Relaxed structures: Fm-3m Co2FeAl(110) on P213 RhSi(110)

3 cells of Co2FeAl(110) on 2 of RhSi(110), with [1-1-2] along [1-10]; the film is strained by −4.3% and −4.3% in the plane and +4.7% along its normal. The learned potential PET-MAD placed the film on the substrate, for up to three pairs of terminations. DFT then relaxed up to 6 Å on each side of the interface, with the rest of the substrate held and the rest of the film rigid, and the same atoms of each slab alone.

The interface (18 Al, 36 Co, 18 Fe, 32 Rh and 32 Si atoms), relaxed in r2SCAN+rVV10:
136
Lattice="0 6.6151 0 -9.3552 0 0 0 0 38.4" pbc="T T F"
Si -6.548 6.529 6.931
Si -1.871 6.529 6.931
Si -7.543 3.903 7.543
Si -2.866 3.903 7.543
Rh -8.868 5.916 7.458
Rh -4.191 5.916 7.458
Rh -5.25 3.37 8.145
Rh -0.572 3.37 8.145
Rh -7.508 1.649 8.329
Rh -2.83 1.649 8.329
Si -5.118 1.096 8.866
Si -0.441 1.096 8.866
Rh -6.586 5.67 9.15
Rh -1.908 5.67 9.15
Si -8.957 4.977 9.669
Si -4.28 4.977 9.669
Si -6.609 3.285 10.086
Si -1.932 3.285 10.086
Si -7.472 0.624 10.699
Si -2.795 0.624 10.699
Rh -8.886 2.641 10.707
Rh -4.209 2.641 10.707
Rh -5.139 6.609 11.356
Rh -0.461 6.609 11.356
Rh -7.48 4.952 11.729
Rh -2.802 4.952 11.729
Rh -6.564 2.294 12.334
Rh -1.886 2.294 12.334
Si -5.108 4.352 12.334
Si -0.43 4.352 12.334
Si -8.925 1.654 12.942
Si -4.247 1.654 12.942
Si -6.586 0 13.379
Si -1.908 0 13.379
Si -7.447 3.916 13.987
Si -2.769 3.916 13.987
Rh -8.902 5.975 13.987
Rh -4.225 5.975 13.987
Rh -5.144 3.321 14.585
Rh -0.464 3.322 14.593
Rh -7.469 1.649 14.976
Rh -2.789 1.648 14.974
Si -5.12 1.042 15.616
Si -0.436 1.044 15.622
Rh -6.559 5.623 15.672
Rh -1.88 5.622 15.66
Si -8.931 5.011 16.284
Si -4.262 5.005 16.279
Si -6.593 3.343 16.648
Si -1.925 3.349 16.637
Rh -4.219 2.658 17.144
Rh -8.892 2.668 17.158
Si -7.427 0.571 17.401
Si -2.756 0.559 17.387
Rh -5.13 0.036 18.032
Rh -0.456 0.035 18.017
Rh -7.589 4.948 18.35
Rh -2.912 4.947 18.321
Rh -6.447 2.363 18.877
Rh -1.78 2.354 18.851
Si -0.591 4.473 18.965
Si -5.253 4.509 19.055
Si -8.797 1.894 19.319
Si -4.108 1.882 19.288
Al -8.645 5.789 20.776
Al -2.515 3.551 20.919
Co -6.327 5.695 20.908
Co -1.653 5.726 20.855
Fe -3.982 5.758 20.883
Co -4.84 3.473 21.035
Co -0.149 3.498 21
Fe -7.194 3.566 20.982
Al -5.593 1.26 21.115
Co -3.193 1.316 21.143
Fe -0.89 1.256 21.129
Co -7.878 1.332 21.189
Co -0.074 0.187 23.037
Co -1.686 2.429 23.049
Co -7.931 4.637 22.988
Al -5.584 4.625 23.033
Co -3.243 4.613 22.99
Fe -0.906 4.628 23.015
Fe -7.097 0.185 23.078
Co -4.755 0.188 23.054
Al -2.416 0.176 23.073
Al -8.697 2.431 23.109
Co -6.353 2.421 23.079
Fe -4.015 2.417 23.097
Co -7.9 1.306 25.104
Al -5.56 1.306 25.101
Co -3.218 1.304 25.102
Fe -0.885 1.31 25.098
Fe -7.134 3.521 25.096
Co -4.798 3.523 25.101
Al -2.458 3.523 25.092
Co -0.12 3.523 25.097
Al -8.677 5.716 25.1
Co -6.335 5.711 25.102
Fe -4 5.714 25.095
Co -1.662 5.719 25.094
Fe -7.124 0.208 27.14
Co -4.785 0.208 27.14
Al -2.446 0.208 27.14
Co -0.107 0.208 27.14
Al -8.683 2.413 27.14
Co -6.344 2.413 27.14
Fe -4.005 2.413 27.14
Co -1.667 2.413 27.14
Co -7.903 4.618 27.14
Al -5.564 4.618 27.14
Co -3.226 4.618 27.14
Fe -0.887 4.618 27.14
Co -7.903 1.311 29.23
Al -5.564 1.311 29.23
Co -3.226 1.311 29.23
Fe -0.887 1.311 29.23
Fe -7.124 3.516 29.23
Co -4.785 3.516 29.23
Al -2.446 3.516 29.23
Co -0.107 3.516 29.23
Al -8.683 5.721 29.23
Co -6.344 5.721 29.23
Fe -4.005 5.721 29.23
Co -1.667 5.721 29.23
Fe -7.124 0.208 31.32
Co -4.785 0.208 31.32
Al -2.446 0.208 31.32
Co -0.107 0.208 31.32
Al -8.683 2.413 31.32
Co -6.344 2.413 31.32
Fe -4.005 2.413 31.32
Co -1.667 2.413 31.32
Co -7.903 4.618 31.32
Al -5.564 4.618 31.32
Co -3.226 4.618 31.32
Fe -0.887 4.618 31.32

The strained slab of Fm-3m Co2FeAl(110) alone (18 Al, 36 Co and 18 Fe atoms), relaxed in r2SCAN+rVV10:
72
Lattice="0 6.6151 0 -9.3552 0 0 0 0 24" pbc="T T F"
Al -5.631 1.033 6.781
Al -2.513 3.238 6.781
Al -8.749 5.443 6.781
Co -7.973 1.033 6.955
Co -3.289 1.032 6.954
Fe -0.954 1.033 6.979
Fe -7.19 3.238 6.979
Co -4.855 3.238 6.955
Co -0.171 3.237 6.954
Co -6.407 5.442 6.954
Fe -4.072 5.443 6.979
Co -1.736 5.443 6.955
Co -6.404 2.125 8.947
Fe -4.072 2.135 8.945
Co -1.74 2.145 8.948
Co -3.285 4.33 8.947
Fe -0.954 4.34 8.945
Co -7.977 4.35 8.948
Fe -7.19 6.545 8.945
Co -0.167 6.535 8.947
Co -4.859 6.555 8.948
Al -8.749 2.135 8.984
Al -5.631 4.34 8.984
Al -2.513 6.545 8.984
Co -7.971 1.034 11.003
Al -5.631 1.033 11.005
Co -3.292 1.031 11.003
Fe -0.954 1.033 11.001
Fe -7.19 3.238 11.001
Co -4.852 3.239 11.003
Al -2.513 3.238 11.005
Co -0.173 3.236 11.003
Al -8.75 5.443 11.005
Co -6.41 5.441 11.003
Fe -4.072 5.443 11.001
Co -1.734 5.444 11.003
Al -8.75 2.135 13.045
Co -6.411 2.135 13.045
Fe -4.072 2.135 13.045
Co -1.733 2.135 13.045
Co -7.97 4.34 13.045
Al -5.631 4.34 13.045
Co -3.293 4.34 13.045
Fe -0.954 4.34 13.045
Fe -7.191 6.545 13.045
Co -4.852 6.545 13.045
Al -2.513 6.545 13.045
Co -0.174 6.545 13.045
Co -7.97 1.033 15.134
Al -5.631 1.033 15.134
Co -3.293 1.033 15.134
Fe -0.954 1.033 15.134
Fe -7.191 3.238 15.134
Co -4.852 3.238 15.134
Al -2.513 3.238 15.134
Co -0.174 3.238 15.134
Al -8.75 5.443 15.134
Co -6.411 5.443 15.134
Fe -4.072 5.443 15.134
Co -1.733 5.443 15.134
Al -8.75 2.135 17.224
Co -6.411 2.135 17.224
Fe -4.072 2.135 17.224
Co -1.733 2.135 17.224
Co -7.97 4.34 17.224
Al -5.631 4.34 17.224
Co -3.293 4.34 17.224
Fe -0.954 4.34 17.224
Fe -7.191 6.545 17.224
Co -4.852 6.545 17.224
Al -2.513 6.545 17.224
Co -0.174 6.545 17.224
